Relaxed surfaces of CsPaO3 (Pm-3m)

Miller indices refer to the conventional cell with roughly a = 4.4 Å. A slab's termination, or an adsorbate's site, needn't be the most stable one. Unless it was free, the lattice is the bulk crystal's, which may come from another functional.

A (310) slab (16 Cs, 48 O and 16 Pa atoms), relaxed in PBEsol:
80
Lattice="8.8038 0 0 0 13.92 0 0 0 27.516" pbc="T T F"
O 2.201 4.372 8.051
O 2.201 11.729 8.508
O 4.597 2.703 8.716
O 8.609 2.703 8.716
Cs 0.113 9.596 8.741
Cs 4.289 9.596 8.741
Pa 6.603 2.592 8.942
Pa 2.201 2.679 8.856
O 6.603 0.615 9.478
O 2.201 0.803 9.509
O 6.603 7.703 9.738
O 2.201 7.843 9.78
Cs 0.092 5.738 9.931
Cs 4.31 5.738 9.931
Pa 2.201 12.486 10.271
O 4.542 12.47 10.275
O 8.663 12.47 10.275
Pa 6.603 12.513 10.427
O 6.603 10.458 10.74
O 6.603 3.454 10.809
O 2.201 3.433 10.877
O 2.201 10.483 11.069
Pa 6.603 8.332 11.615
O 4.405 8.357 11.641
O 8.801 8.357 11.641
Cs 0.017 1.354 11.689
Cs 4.385 1.354 11.689
Pa 2.201 8.371 11.705
O 2.201 6.136 12.299
O 6.603 6.124 12.348
O 2.201 13.241 12.319
O 6.603 13.248 12.452
O 4.412 4.136 12.992
O 8.794 4.136 12.992
Pa 2.201 4.157 12.969
Pa 6.603 4.178 13.038
Cs 0.014 11.117 13.11
Cs 4.388 11.117 13.11
O 6.603 2.116 13.748
O 6.603 9.073 13.673
O 2.201 2.06 13.768
O 2.201 9.023 13.843
Cs 4.416 6.979 14.406
Cs 8.79 6.979 14.406
O 0.01 0.04 14.524
O 4.392 0.04 14.524
Pa 6.603 0.019 14.547
Pa 2.201 13.918 14.478
O 2.201 4.848 15.064
O 6.603 4.855 15.197
O 2.201 11.972 15.168
O 6.603 11.96 15.217
Cs 4.419 2.822 15.827
Cs 8.787 2.822 15.827
Pa 6.603 9.725 15.811
O 0.003 9.739 15.875
O 4.399 9.739 15.875
Pa 2.201 9.764 15.901
O 6.603 7.613 16.447
O 6.603 0.743 16.639
O 2.201 0.722 16.707
O 2.201 7.638 16.776
Pa 2.201 5.583 17.089
O 0.141 5.626 17.241
O 4.261 5.626 17.241
Pa 6.603 5.61 17.245
Cs 4.494 12.358 17.585
Cs 8.712 12.358 17.585
O 6.603 10.253 17.736
O 2.201 10.393 17.778
O 6.603 3.373 18.007
O 2.201 3.561 18.038
Pa 2.201 1.584 18.574
Pa 6.603 1.497 18.66
O 0.195 1.473 18.8
O 4.207 1.473 18.8
Cs 4.515 8.5 18.775
Cs 8.691 8.5 18.775
O 6.603 6.367 19.008
O 6.603 13.724 19.465

A (110) slab (5 Cs, 15 O and 5 Pa atoms), relaxed in PBEsol:
25
Lattice="4.4019 0 0 0 6.2252 0 0 0 31.943" pbc="T T F"
O 2.201 1.401 8.468
Cs 0 3.063 9.293
O 0 6.124 9.721
Pa 2.201 0.054 9.829
O 2.201 4.653 11.217
O 2.201 1.604 11.372
O 0 3.144 12.84
Cs 0 0.025 12.863
Pa 2.201 3.147 12.855
O 2.201 1.585 14.425
O 2.201 4.713 14.398
O 0 0.033 15.972
Pa 2.201 0.039 15.972
Cs 0 3.149 15.972
O 2.201 1.585 17.518
O 2.201 4.713 17.545
Cs 0 0.025 19.08
O 0 3.144 19.103
Pa 2.201 3.147 19.088
O 2.201 1.604 20.571
O 2.201 4.653 20.726
Pa 2.201 0.054 22.114
O 0 6.124 22.222
Cs 0 3.063 22.65
O 2.201 1.401 23.475

A (100) slab (8 Cs, 24 O and 8 Pa atoms), relaxed in PBEsol:
40
Lattice="6.2252 0 0 0 6.2252 0 0 0 33.9875" pbc="T T F"
Cs 0 0 8.063
O 3.113 0 8.388
Pa 3.113 0 10.302
O 1.451 1.598 10.298
O 4.774 1.598 10.298
O 1.451 4.627 10.298
O 4.774 4.627 10.298
Pa 0 3.113 10.493
O 3.113 0 12.502
Cs 3.113 3.113 12.526
Cs 0 0 12.565
O 0 3.113 12.686
Pa 3.113 0 14.752
O 1.569 1.548 14.782
O 4.656 1.548 14.782
Pa 0 3.113 14.832
O 1.569 4.678 14.782
O 4.656 4.678 14.782
Cs 0 0 16.994
O 3.113 0 16.981
O 0 3.113 17.006
Cs 3.113 3.113 16.993
Pa 3.113 0 19.155
O 1.543 1.565 19.206
O 4.682 1.565 19.206
Pa 0 3.113 19.236
O 1.543 4.66 19.206
O 4.682 4.66 19.206
O 3.113 0 21.301
Cs 3.113 3.113 21.423
Cs 0 0 21.461
O 0 3.113 21.485
Pa 3.113 0 23.494
O 1.662 1.515 23.69
O 4.563 1.515 23.69
Pa 0 3.113 23.685
O 1.662 4.71 23.69
O 4.563 4.71 23.69
O 0 3.113 25.599
Cs 3.113 3.113 25.924
